Relaxed structures: P-3m1 MgCl2(0001) on R-3 ScCl3(0001)

3 cells of MgCl2(0001) on 1 of ScCl3(0001), with [01-10] along [1-210]; the film is strained by +1.4% and +1.4% in the plane and −0.8% along its normal. The learned potential PET-MAD placed the film on the substrate, for up to three pairs of terminations. DFT then relaxed up to 6 Å on each side of the interface, with the rest of the substrate held and the rest of the film rigid, and the same atoms of each slab alone.

The interface (48 Cl, 12 Mg and 8 Sc atoms), relaxed in r2SCAN+rVV10:
68
Lattice="6.3481 0 0 -3.174 5.4976 0 0 0 57.6" pbc="T T F"
Cl 4.307 0.133 7.006
Cl 1.132 1.699 7.005
Cl 4.08 3.667 7.006
Sc 6.345 0.001 8.423
Sc 3.17 1.834 8.424
Cl 2.043 0.128 9.834
Cl 5.213 1.708 9.837
Cl 2.257 3.662 9.835
Cl 0.92 1.835 12.905
Cl -2.046 3.783 12.905
Cl 1.125 5.378 12.905
Sc 0 0 14.319
Sc 0 3.665 14.32
Cl -0.92 1.831 15.733
Cl 2.049 3.785 15.733
Cl -1.129 5.379 15.733
Cl 4.094 0.002 18.775
Cl 1.128 1.951 18.775
Cl 4.299 3.545 18.775
Sc 3.174 1.833 20.189
Sc 0 3.665 20.188
Cl -1.125 1.953 21.602
Cl 2.046 3.547 21.602
Cl -0.92 5.496 21.602
Cl 4.3 0.088 24.646
Cl 1.117 1.666 24.648
Cl 4.074 3.626 24.654
Sc 3.162 1.791 26.062
Sc 3.164 5.46 26.061
Cl 2.034 0.081 27.466
Cl 5.206 1.666 27.472
Cl 2.253 3.622 27.466
Cl 3.163 1.747 30.517
Cl -0.004 3.586 30.506
Cl 3.169 5.41 30.516
Mg 1.047 1.756 31.862
Mg 4.23 3.582 31.86
Mg 1.051 5.415 31.865
Cl 5.284 1.75 33.213
Cl 2.112 3.583 33.207
Cl -1.063 5.416 33.206
Cl 1.048 1.72 36.306
Cl 4.222 3.553 36.306
Cl 1.048 5.385 36.306
Mg 5.281 1.721 37.653
Mg 2.106 3.553 37.653
Mg -1.068 5.386 37.653
Cl 3.164 1.72 39.001
Cl -0.01 3.552 39.001
Cl 3.164 5.385 39.001
Cl 1.048 1.72 42.107
Cl 4.222 3.553 42.107
Cl 1.048 5.385 42.107
Mg 5.281 1.721 43.454
Mg 2.106 3.553 43.454
Mg -1.068 5.386 43.454
Cl 3.164 1.72 44.802
Cl -0.01 3.552 44.802
Cl 3.164 5.385 44.802
Cl 1.045 1.719 47.889
Cl 4.219 3.551 47.889
Cl 1.045 5.384 47.889
Mg 5.276 1.719 49.235
Mg 2.102 3.552 49.235
Mg -1.072 5.384 49.235
Cl 3.162 1.72 50.595
Cl -0.012 3.552 50.595
Cl 3.162 5.385 50.595

The strained slab of P-3m1 MgCl2(0001) alone (24 Cl and 12 Mg atoms), relaxed in r2SCAN+rVV10:
36
Lattice="6.3481 0 0 -3.174 5.4976 0 0 0 33.6" pbc="T T F"
Cl 3.16 1.725 6.744
Cl -0.012 3.559 6.745
Cl 3.163 5.389 6.746
Mg 1.044 1.728 8.103
Mg 4.219 3.559 8.103
Mg 1.045 5.394 8.103
Cl 2.103 3.559 9.45
Cl -1.07 5.391 9.449
Cl 5.279 1.726 9.451
Cl 1.048 1.72 12.567
Cl 4.222 3.553 12.567
Cl 1.048 5.385 12.567
Mg 5.281 1.721 13.914
Mg 2.106 3.553 13.914
Mg -1.068 5.386 13.914
Cl 3.164 1.72 15.262
Cl -0.01 3.552 15.262
Cl 3.164 5.385 15.262
Cl 1.048 1.72 18.368
Cl 4.222 3.553 18.368
Cl 1.048 5.385 18.368
Mg 5.281 1.721 19.715
Mg 2.106 3.553 19.715
Mg -1.068 5.386 19.715
Cl 3.164 1.72 21.063
Cl -0.01 3.552 21.063
Cl 3.164 5.385 21.063
Cl 1.045 1.719 24.15
Cl 4.219 3.551 24.15
Cl 1.045 5.384 24.15
Mg 5.276 1.719 25.496
Mg 2.102 3.552 25.496
Mg -1.072 5.384 25.496
Cl 3.162 1.72 26.856
Cl -0.012 3.552 26.856
Cl 3.162 5.385 26.856
